Relaxed surfaces of ZrCl4 (P21212)

Miller indices refer to the conventional cell with roughly a = 12.4 Å, b = 5.9 Å, c = 10.8 Å. A slab's termination, or an adsorbate's site, needn't be the most stable one. Unless it was free, the lattice is the bulk crystal's, which may come from another functional.

A (111) slab (72 Cl and 18 Zr atoms), relaxed in r2SCAN+rVV10 with the first 56 atoms held:
90
Lattice="12.329 0 0 2.8288 13.5685 0 0 0 32.878" pbc="T T F"
Cl 11.702 10.736 12.023
Cl 7.365 0.382 12.229
Cl 5.652 11.694 12.291
Zr 6.412 6.27 12.371
Cl 5.884 3.75 12.513
Cl 1.311 1.41 12.707
Cl 11.934 4.616 12.999
Cl 4.267 6.844 13.033
Cl 10.469 7.817 13.262
Cl 2.541 10.036 13.359
Zr 12.841 8.911 13.528
Cl 13.319 13.294 13.84
Cl 8.806 11.058 13.853
Zr 11.174 12.421 13.903
Cl 8.956 3.066 14.268
Cl 4.288 0.577 14.366
Zr 6.483 11.647 14.453
Cl 7.392 6.17 14.637
Cl 2.899 3.858 14.713
Zr 1.916 1.539 14.949
Cl 13.446 7.236 15.025
Cl 5.801 9.511 15.089
Cl 11.858 10.386 15.333
Cl 4.348 12.666 15.481
Cl 10.363 13.512 15.796
Cl 12.216 2.217 15.864
Cl 5.951 3.289 16.235
Zr 8.274 4.13 16.226
Cl 10.409 5.577 16.218
Cl 4.394 6.398 16.592
Cl 8.873 8.756 16.814
Cl 7.365 11.969 17.019
Cl 2.823 9.713 17.082
Zr 3.583 4.289 17.162
Cl 3.055 1.769 17.304
Cl 13.64 12.998 17.497
Cl 9.105 2.636 17.79
Cl 1.438 4.863 17.824
Cl 7.64 5.837 18.052
Cl 12.041 8.056 18.15
Zr 10.012 6.93 18.318
Cl 5.977 9.077 18.644
Cl 10.49 11.314 18.631
Zr 8.345 10.44 18.694
Cl 6.127 1.085 19.059
Zr 3.654 9.666 19.244
Cl 4.288 12.164 19.156
Cl 4.563 4.189 19.428
Cl 12.399 1.877 19.504
Zr 14.245 13.127 19.74
Cl 10.617 5.255 19.816
Cl 2.972 7.53 19.879
Cl 9.029 8.405 20.123
Cl 13.848 10.685 20.272
Cl 7.534 11.531 20.587
Cl 9.387 0.236 20.654
Cl 5.826 0.101 7.396
Cl 4.25 3.527 7.85
Cl 11.747 13.103 9.172
Cl 11.512 5.542 9.315
Zr 6.666 0.012 9.561
Cl 7.176 2.573 9.585
Cl 5.787 5.835 9.94
Zr 4.797 3.461 10.106
Cl 8.66 11.485 10.217
Cl 4.401 1.067 10.59
Cl 2.75 4.18 11.003
Cl 13.156 7.628 11.367
Cl 8.803 5.295 11.463
Zr 11.093 6.122 11.527
Cl 7.261 8.369 11.778
Cl 3.104 1.303 20.955
Zr 5.39 2.119 21.008
Cl 7.568 3.591 21.069
Cl 1.501 4.444 21.39
Cl 6.084 6.877 21.628
Cl 4.598 9.981 21.777
Zr 0.734 2.325 22.052
Cl 3.047 13.344 22.078
Cl 6.216 0.655 22.604
Cl 10.895 2.882 22.697
Cl 4.763 3.887 22.793
Cl 9.093 6.129 23.069
Zr 7.129 4.875 23.162
Zr 4.85 8.127 23.375
Cl 2.671 7.463 23.672
Cl 1.793 2.116 24.128
Cl 7.708 3.306 24.756
Cl 5.91 6.327 24.867
Cl 5.495 9.648 25.005

A (110) slab (48 Cl and 12 Zr atoms), relaxed in r2SCAN+rVV10 with the first 28 atoms held:
60
Lattice="10.8225 0 0 0 13.8602 0 0 0 27.3901" pbc="T T F"
Cl 3.561 13.217 11.492
Cl 10.808 13.221 11.461
Cl 7.351 13.287 11.452
Cl 1.806 7.273 11.714
Cl 9.03 7.161 11.862
Cl 5.306 7.312 11.953
Zr 1.867 11.924 12.4
Zr 8.956 4.93 12.534
Cl 9.017 2.355 12.662
Cl 5.516 2.147 12.784
Cl 1.793 2.313 12.843
Cl 3.472 10.071 13.201
Cl 0.015 10.106 13.258
Cl 7.261 10.085 13.281
Cl 0.015 5.033 14.132
Cl 7.261 5.054 14.109
Cl 3.472 5.067 14.189
Cl 1.793 12.826 14.547
Cl 5.516 12.992 14.606
Cl 9.017 12.784 14.728
Zr 8.956 10.209 14.856
Zr 1.867 3.215 14.99
Cl 5.306 7.827 15.438
Cl 9.03 7.978 15.528
Cl 1.806 7.866 15.676
Cl 3.561 1.922 15.898
Cl 7.351 1.852 15.938
Cl 10.808 1.918 15.929
Cl 7.273 12.588 7.877
Cl 0.058 12.679 7.972
Cl 0.029 6.909 8.072
Cl 2.866 4.354 8.737
Cl 3.405 7.688 8.848
Cl 5.504 1.764 9.255
Cl 9.013 1.438 9.391
Zr 9.031 12.701 9.398
Zr 1.54 6.052 9.584
Cl 5.395 10.344 10.05
Cl 9.026 10.475 10.156
Cl 1.84 10.365 10.341
Cl 7.407 4.363 10.587
Cl 0.077 4.424 10.68
Zr 7.022 1.844 11.02
Zr 3.877 8.904 11.009
Zr 3.877 6.235 16.381
Zr 7.022 13.295 16.37
Cl 0.077 10.715 16.71
Cl 7.407 10.776 16.803
Cl 1.84 4.774 17.049
Cl 9.026 4.664 17.235
Cl 5.395 4.794 17.34
Zr 1.54 9.087 17.806
Zr 9.031 2.438 17.992
Cl 9.013 13.7 17.999
Cl 5.504 13.375 18.135
Cl 3.405 7.451 18.542
Cl 2.866 10.785 18.653
Cl 0.029 8.23 19.318
Cl 0.058 2.46 19.418
Cl 7.273 2.551 19.513

A (101) slab (48 Cl and 12 Zr atoms), relaxed in r2SCAN+rVV10:
60
Lattice="5.9057 0 0 0 16.5637 0 0 0 32.7491" pbc="T T F"
Cl 1.48 0.258 7.682
Cl 4.513 2.2 8.162
Cl 1.493 10.306 8.881
Zr 0.367 1.339 9.421
Cl 1.482 6.719 9.638
Cl 4.374 12.194 9.635
Cl 1.633 3.16 10.039
Cl 4.382 8.746 10.352
Zr 2.848 10.786 10.696
Cl 4.459 5.249 10.894
Cl 1.302 16.06 10.927
Cl 4.528 1.298 11.392
Zr 2.954 6.947 11.422
Cl 1.429 12.561 11.654
Cl 1.644 9.079 12.212
Cl 4.572 14.475 12.365
Cl 4.389 10.999 12.949
Cl 1.518 5.599 13.008
Zr 5.872 0.063 13.117
Cl 1.453 1.801 13.557
Cl 4.232 7.403 13.674
Zr 5.788 12.8 13.896
Cl 1.389 14.859 14.248
Cl 4.392 3.936 14.314
Cl 4.37 0.347 14.87
Cl 1.44 11.429 14.957
Zr 3.024 5.629 15.105
Cl 1.469 7.796 15.702
Cl 4.409 13.304 15.687
Cl 1.462 4.357 16.275
Cl 4.414 9.69 16.474
Cl 4.422 6.25 17.047
Cl 1.456 0.743 17.062
Zr 0.071 8.418 17.644
Cl 4.393 2.618 17.792
Cl 1.417 13.7 17.879
Cl 1.439 10.111 18.435
Cl 4.342 15.751 18.501
Zr 2.835 1.247 18.853
Cl 1.279 6.644 19.076
Cl 4.406 12.246 19.192
Zr 2.919 13.984 19.632
Cl 4.471 8.447 19.741
Cl 1.436 3.048 19.8
Cl 1.619 16.135 20.384
Cl 4.597 4.967 20.537
Cl 4.382 1.485 21.095
Zr 0.002 7.1 21.327
Cl 1.575 12.749 21.357
Cl 4.255 14.55 21.822
Cl 1.506 8.798 21.855
Zr 5.801 3.261 22.053
Cl 1.429 5.301 22.397
Cl 4.585 10.887 22.71
Cl 1.421 1.853 23.114
Cl 4.435 7.328 23.111
Zr 3.32 12.708 23.328
Cl 4.446 3.741 23.868
Cl 1.56 11.847 24.587
Cl 4.432 13.789 25.067

A (100) slab (24 Cl and 6 Zr atoms), relaxed in r2SCAN+rVV10:
30
Lattice="5.9057 0 0 0 10.8225 0 0 0 31.5067" pbc="T T F"
Cl 4.587 1.144 7.884
Cl 1.68 3.27 8.212
Cl 1.57 10.456 9.136
Zr 0.445 1.667 9.314
Cl 4.577 3.182 10.546
Cl 1.428 5.252 11.578
Cl 1.362 1.753 11.697
Zr 5.865 3.775 12.617
Cl 4.337 5.298 13.492
Cl 4.277 9.047 13.688
Cl 4.54 1.813 13.756
Cl 1.333 3.505 14.735
Cl 1.376 7.268 14.683
Cl 1.366 0.023 14.763
Zr 2.773 8.944 15.467
Zr 5.726 1.879 16.04
Cl 4.319 10.799 16.744
Cl 4.329 3.555 16.824
Cl 4.286 7.317 16.772
Cl 1.324 1.775 17.818
Cl 1.587 9.01 17.751
Cl 1.384 5.525 18.015
Zr 2.912 7.047 18.89
Cl 4.314 9.069 19.81
Cl 4.381 5.571 19.928
Cl 1.624 7.64 20.961
Zr 3.397 9.156 22.193
Cl 4.523 0.367 22.371
Cl 4.633 7.552 23.295
Cl 1.634 9.678 23.622

A (001) slab (24 Cl and 6 Zr atoms), relaxed in r2SCAN+rVV10:
30
Lattice="5.9057 0 0 0 12.5391 0 0 0 25.6121" pbc="T T F"
Cl 4.438 5.307 7.476
Cl 1.468 7.232 7.476
Zr 2.953 6.27 8.985
Cl 4.362 2.06 9.225
Cl 1.543 10.48 9.225
Cl 1.509 4.22 9.338
Cl 4.396 8.319 9.338
Zr 3.028 2.874 10.933
Zr 2.878 9.665 10.933
Cl 1.452 1.158 11.025
Cl 4.24 5.146 10.986
Cl 1.666 7.393 10.986
Cl 4.453 11.382 11.025
Cl 4.429 2.109 12.815
Cl 1.476 4.16 12.797
Cl 4.43 8.379 12.797
Cl 1.477 10.43 12.815
Cl 1.287 1.123 14.626
Cl 4.405 5.112 14.587
Cl 1.5 7.427 14.587
Cl 4.619 11.416 14.626
Zr 0.075 3.396 14.679
Zr 5.831 9.143 14.679
Cl 4.462 2.049 16.274
Cl 1.443 10.49 16.274
Cl 1.409 4.21 16.387
Cl 4.496 8.329 16.387
Zr 0 0 16.627
Cl 1.485 0.962 18.136
Cl 4.42 11.577 18.136

A (102) slab (72 Cl and 18 Zr atoms), relaxed in r2SCAN+rVV10:
90
Lattice="5.9057 0 0 0 27.3138 0 0 0 32.9693" pbc="T T F"
Cl 1.444 24.59 7.521
Cl 1.469 0.961 7.845
Cl 4.42 22.845 8.295
Cl 1.47 7.574 8.627
Cl 4.353 26.352 8.783
Cl 4.356 2.548 9.112
Zr 2.926 24.321 9.291
Zr 2.83 0.893 9.718
Cl 4.512 9.298 9.669
Cl 1.497 22.579 10.436
Zr 0.362 8.09 10.612
Cl 1.626 26.134 10.673
Cl 1.416 2.317 11.154
Cl 4.364 20.573 11.183
Cl 1.295 5.879 11.498
Cl 4.223 24.103 11.572
Cl 1.634 9.641 11.744
Cl 4.376 0.441 11.933
Cl 4.562 3.937 12.401
Cl 1.512 13.178 12.409
Zr 3.026 21.991 12.433
Cl 4.52 7.459 12.475
Cl 1.577 16.818 12.762
Cl 4.481 11.382 13.164
Cl 1.453 20.449 13.193
Zr 5.777 1.883 13.368
Cl 1.476 23.904 13.637
Cl 4.432 14.875 13.712
Zr 5.865 5.768 13.757
Cl 1.435 0.267 13.98
Cl 4.484 18.347 14.081
Zr 2.987 12.853 14.176
Cl 1.381 3.746 14.312
Cl 4.429 22.029 14.466
Cl 1.448 7.297 14.692
Zr 2.906 16.731 14.656
Cl 4.414 25.482 14.93
Cl 4.403 1.84 15.232
Cl 1.535 11.099 15.283
Cl 4.366 5.52 15.518
Cl 1.691 14.657 15.582
Zr 0.079 23.929 15.674
Cl 4.394 9.103 16.039
Cl 1.502 18.159 16.096
Cl 4.256 12.603 16.461
Cl 1.303 21.819 16.508
Cl 4.455 16.263 16.874
Cl 1.441 25.319 16.93
Zr 3.031 10.493 17.296
Cl 4.644 19.765 17.388
Cl 1.413 1.588 17.452
Cl 1.45 5.269 17.737
Cl 4.488 23.323 17.686
Cl 1.461 8.94 18.04
Zr 5.859 17.691 18.313
Cl 4.401 27.125 18.277
Cl 1.477 12.393 18.503
Cl 4.334 3.362 18.657
Zr 0.034 21.569 18.793
Cl 1.531 16.075 18.888
Cl 4.388 6.842 18.989
Zr 2.913 1.34 19.212
Cl 4.428 10.518 19.332
Cl 1.479 19.547 19.257
Zr 2.824 5.225 19.602
Cl 4.406 13.973 19.777
Cl 1.529 23.04 19.805
Cl 4.53 17.604 20.207
Zr 0.073 12.431 20.536
Cl 1.567 26.963 20.494
Cl 1.61 3.171 20.568
Cl 4.465 21.244 20.56
Cl 1.424 6.667 21.036
Cl 4.587 24.781 21.226
Cl 1.27 10.319 21.397
Cl 4.248 1.229 21.472
Cl 4.369 4.791 21.815
Cl 1.411 13.849 21.786
Cl 4.578 8.288 22.296
Zr 3.315 26.332 22.357
Cl 4.45 11.843 22.533
Zr 5.782 6.215 23.251
Cl 1.559 25.124 23.3
Zr 5.879 10.101 23.678
Cl 1.403 4.56 23.858
Cl 1.4 8.07 24.186
Cl 4.423 26.848 24.342
Cl 1.467 11.577 24.674
Cl 4.422 6.148 25.124
Cl 4.396 9.832 25.448

A (012) slab (72 Cl and 18 Zr atoms), relaxed in r2SCAN+rVV10 with the first 44 atoms held:
90
Lattice="12.5391 0 0 0 16.0198 0 0 0 30.8169" pbc="T T F"
Cl 11.427 8.438 12.622
Cl 5.119 8.592 12.746
Cl 2.099 0.56 12.803
Cl 8.323 0.504 12.873
Zr 0 6.138 13.227
Cl 0.976 4.028 13.329
Cl 4.161 11.984 13.403
Cl 10.43 11.964 13.425
Cl 7.245 3.9 13.498
Zr 6.27 1.791 13.6
Cl 2.053 7.425 13.954
Cl 8.369 7.369 14.024
Cl 11.388 15.357 14.081
Cl 5.157 15.511 14.205
Cl 7.421 10.757 14.73
Cl 4.216 2.627 14.819
Cl 10.44 2.692 14.757
Cl 1.112 10.894 14.873
Zr 2.882 0.426 14.979
Zr 9.657 0.536 15.08
Cl 11.563 6.22 15.338
Cl 2.109 14.141 15.42
Cl 8.378 14.161 15.397
Cl 5.294 6.063 15.479
Zr 3.387 11.747 15.737
Zr 9.152 11.856 15.838
Cl 7.382 1.389 15.944
Cl 10.486 9.655 15.998
Cl 1.151 1.525 16.087
Cl 4.17 9.59 16.06
Cl 11.427 12.792 16.612
Cl 5.119 12.946 16.736
Cl 2.099 4.914 16.793
Cl 8.323 4.858 16.863
Zr 0 10.492 17.217
Cl 0.976 8.382 17.319
Cl 4.161 0.319 17.392
Cl 10.43 0.298 17.414
Cl 7.245 8.255 17.488
Zr 6.27 6.145 17.59
Cl 2.053 11.779 17.944
Cl 8.369 11.723 18.014
Cl 11.388 3.691 18.071
Cl 5.157 3.845 18.195
Cl 5.408 13.256 7.424
Cl 2.093 12.189 8.798
Cl 8.366 12.151 8.887
Cl 4.042 7.718 9.41
Cl 7.219 15.552 9.448
Zr 6.275 13.427 9.572
Cl 11.39 10.971 10.063
Cl 5.172 11.153 10.231
Cl 7.78 6.581 10.343
Cl 10.53 14.377 10.715
Cl 4.233 14.278 10.779
Cl 1.08 6.559 10.894
Zr 2.88 12.065 10.972
Zr 9.71 12.247 11.076
Cl 8.445 9.823 11.395
Cl 5.329 1.708 11.478
Cl 2.074 9.812 11.481
Zr 3.431 7.389 11.64
Cl 10.507 5.368 11.897
Zr 9.186 7.558 11.921
Cl 7.434 13.068 11.921
Cl 4.198 5.221 12.002
Cl 1.178 13.222 12.075
Cl 7.447 15.08 18.742
Cl 10.468 7.061 18.815
Zr 2.917 4.724 18.895
Cl 4.237 6.915 18.919
Cl 1.165 15.234 18.896
Zr 9.7 4.894 19.177
Cl 8.344 2.47 19.336
Cl 11.599 10.575 19.339
Cl 2.175 2.459 19.422
Zr 3.44 0.036 19.741
Zr 9.15 0.217 19.845
Cl 7.349 5.724 19.923
Cl 10.502 14.025 20.038
Cl 4.261 13.925 20.102
Cl 1.511 5.702 20.474
Cl 11.441 1.13 20.586
Cl 5.12 1.312 20.754
Zr 0.005 14.876 21.245
Cl 10.311 4.565 21.407
Cl 0.95 12.751 21.369
Cl 2.096 0.132 21.93
Cl 8.362 0.093 22.019
Cl 11.677 15.046 23.393

A (203) slab (96 Cl and 24 Zr atoms), relaxed in r2SCAN+rVV10 with the first 70 atoms held:
120
Lattice="5.9057 0 0 0 43.4001 0 0 0 31.6834" pbc="T T F"
Cl 4.439 1.869 11.729
Cl 4.393 5.409 11.809
Zr 2.953 3.463 12.543
Zr 2.878 7.366 12.534
Zr 0.074 14.662 12.643
Zr 3.027 28.628 12.786
Zr 5.831 35.924 12.895
Zr 0 39.827 12.886
Cl 1.44 37.881 13.621
Cl 1.666 5.424 13.722
Cl 1.287 12.66 13.725
Cl 1.446 16.186 13.722
Cl 1.469 27.164 13.714
Cl 1.484 34.387 13.695
Cl 1.486 41.421 13.7
Cl 1.477 8.975 13.78
Cl 1.507 23.465 13.802
Cl 1.476 30.66 13.754
Cl 1.513 1.85 13.856
Cl 1.467 19.826 13.883
Cl 4.466 14.306 14.7
Cl 4.419 39.73 14.674
Cl 4.24 3.496 14.831
Cl 4.429 7.181 14.777
Cl 4.619 10.732 14.835
Cl 4.429 28.896 14.803
Cl 4.421 32.392 14.843
Cl 4.459 36.091 14.755
Cl 4.399 43.37 14.835
Cl 4.439 18.135 14.856
Cl 4.393 21.675 14.935
Cl 4.437 25.169 14.862
Zr 2.953 19.729 15.67
Zr 2.878 23.632 15.661
Zr 0.074 30.928 15.77
Zr 3.027 1.494 15.913
Zr 5.831 8.79 16.022
Zr 0 12.693 16.013
Cl 1.44 10.747 16.748
Cl 1.469 0.03 16.841
Cl 1.484 7.253 16.822
Cl 1.486 14.287 16.827
Cl 1.666 21.69 16.849
Cl 1.446 32.452 16.849
Cl 1.476 3.526 16.88
Cl 1.477 25.241 16.906
Cl 1.287 28.926 16.852
Cl 1.507 39.731 16.929
Cl 1.513 18.116 16.983
Cl 1.467 36.092 17.01
Cl 4.419 12.596 17.801
Cl 4.466 30.572 17.827
Cl 4.429 1.762 17.93
Cl 4.459 8.957 17.882
Cl 4.429 23.447 17.904
Cl 4.421 5.257 17.97
Cl 4.399 16.236 17.962
Cl 4.24 19.762 17.958
Cl 4.619 26.998 17.961
Cl 4.439 34.401 17.983
Cl 4.437 41.435 17.989
Cl 4.393 37.941 18.062
Zr 2.953 35.995 18.797
Zr 2.878 39.898 18.788
Zr 0.074 3.794 18.897
Zr 3.027 17.76 19.04
Zr 5.831 25.056 19.149
Zr 0 28.959 19.14
Cl 1.44 27.013 19.875
Cl 1.486 30.553 19.954
Cl 1.515 34.372 7.522
Cl 1.468 30.679 7.619
Cl 1.466 41.048 7.573
Cl 4.505 42.87 8.438
Cl 4.442 29.024 8.578
Cl 4.404 36.087 8.595
Cl 4.39 32.559 8.675
Zr 2.952 30.603 9.408
Zr 2.876 34.516 9.39
Zr 0.369 41.782 9.494
Cl 1.637 0.05 10.447
Cl 1.663 32.57 10.576
Cl 1.465 36.105 10.648
Cl 1.336 39.707 10.631
Cl 1.516 7.224 10.667
Cl 1.073 13.945 10.657
Cl 1.512 28.996 10.729
Cl 1.472 3.575 10.755
Cl 4.552 41.372 11.444
Cl 4.426 34.326 11.638
Cl 4.411 8.929 11.732
Cl 4.218 15.845 11.68
Cl 4.375 27.085 11.707
Cl 4.238 30.631 11.699
Cl 4.612 37.86 11.715
Cl 1.285 1.791 19.984
Cl 1.422 5.337 19.976
Cl 1.265 16.577 20.003
Cl 1.458 23.493 19.952
Cl 1.659 37.962 19.968
Cl 1.473 41.496 20.045
Cl 1.599 34.45 20.239
Cl 4.425 28.847 20.928
Cl 4.465 3.426 20.954
Cl 4.026 18.477 21.026
Cl 4.469 25.198 21.017
Cl 4.418 39.717 21.036
Cl 4.289 36.115 21.053
Cl 4.616 43.252 21.107
Cl 4.59 32.372 21.237
Zr 3.322 34.04 22.189
Zr 5.904 1.819 22.276
Zr 5.829 41.306 22.293
Cl 1.437 43.263 23.008
Cl 1.489 3.398 23.106
Cl 1.451 39.735 23.088
Cl 1.552 32.953 23.245
Cl 4.421 1.743 24.064
Cl 4.419 34.774 24.11
Cl 4.468 41.45 24.162

A (011) slab (48 Cl and 12 Zr atoms), relaxed in r2SCAN+rVV10 with the first 18 atoms held:
60
Lattice="12.329 0 0 0 12.5391 0 0 0 25.3821" pbc="T T F"
Cl 1.519 4.216 10.996
Cl 7.534 5.119 10.965
Cl 1.438 10.44 10.959
Cl 9.029 2.053 11.73
Cl 3.055 7.382 11.66
Cl 2.972 1.151 11.839
Cl 9.105 8.369 11.778
Cl 10.617 11.563 12.649
Cl 4.536 4.161 12.684
Cl 10.811 5.294 12.733
Cl 4.563 10.43 12.698
Cl 6.127 7.421 13.543
Cl 12.323 2.099 13.604
Cl 6.044 1.112 13.722
Cl 0.07 8.323 13.652
Cl 7.662 4.17 14.423
Cl 7.58 10.486 14.386
Cl 1.565 11.388 14.417
Cl 7.285 4.095 7.5
Cl 1.336 5.368 7.497
Cl 8.653 7.866 8.016
Cl 2.835 2.074 8.402
Cl 8.887 1.121 8.543
Cl 2.923 8.312 8.478
Cl 10.477 4.222 9.171
Cl 10.316 10.559 9.158
Cl 4.38 11.353 9.178
Cl 4.278 5.146 9.405
Zr 8.302 3.458 9.497
Zr 1.913 6.259 9.563
Zr 8.255 9.234 9.861
Cl 12.083 0.963 10.024
Cl 5.975 2.09 10.135
Cl 12.216 7.256 10.138
Cl 5.95 8.42 10.089
Zr 3.665 2.866 10.411
Zr 10.03 0.089 10.647
Zr 3.576 9.659 10.581
Cl 7.573 11.467 10.719
Cl 1.526 5.198 14.663
Zr 11.398 6.359 14.735
Zr 5.523 3.389 14.801
Zr 5.434 9.135 14.971
Cl 9.213 0.987 15.244
Cl 3.125 8.359 15.247
Cl 3.149 2.15 15.293
Cl 9.345 7.232 15.358
Zr 0.845 2.965 15.522
Zr 7.186 12.528 15.819
Zr 0.797 9.728 15.885
Cl 4.821 11.415 15.977
Cl 11.112 4.29 16.224
Cl 4.72 5.084 16.204
Cl 10.951 10.491 16.212
Cl 0.212 7.391 16.839
Cl 6.176 2.043 16.904
Cl 6.264 8.344 16.98
Cl 0.447 1.596 17.366
Cl 1.814 10.364 17.882
Cl 7.763 11.638 17.885
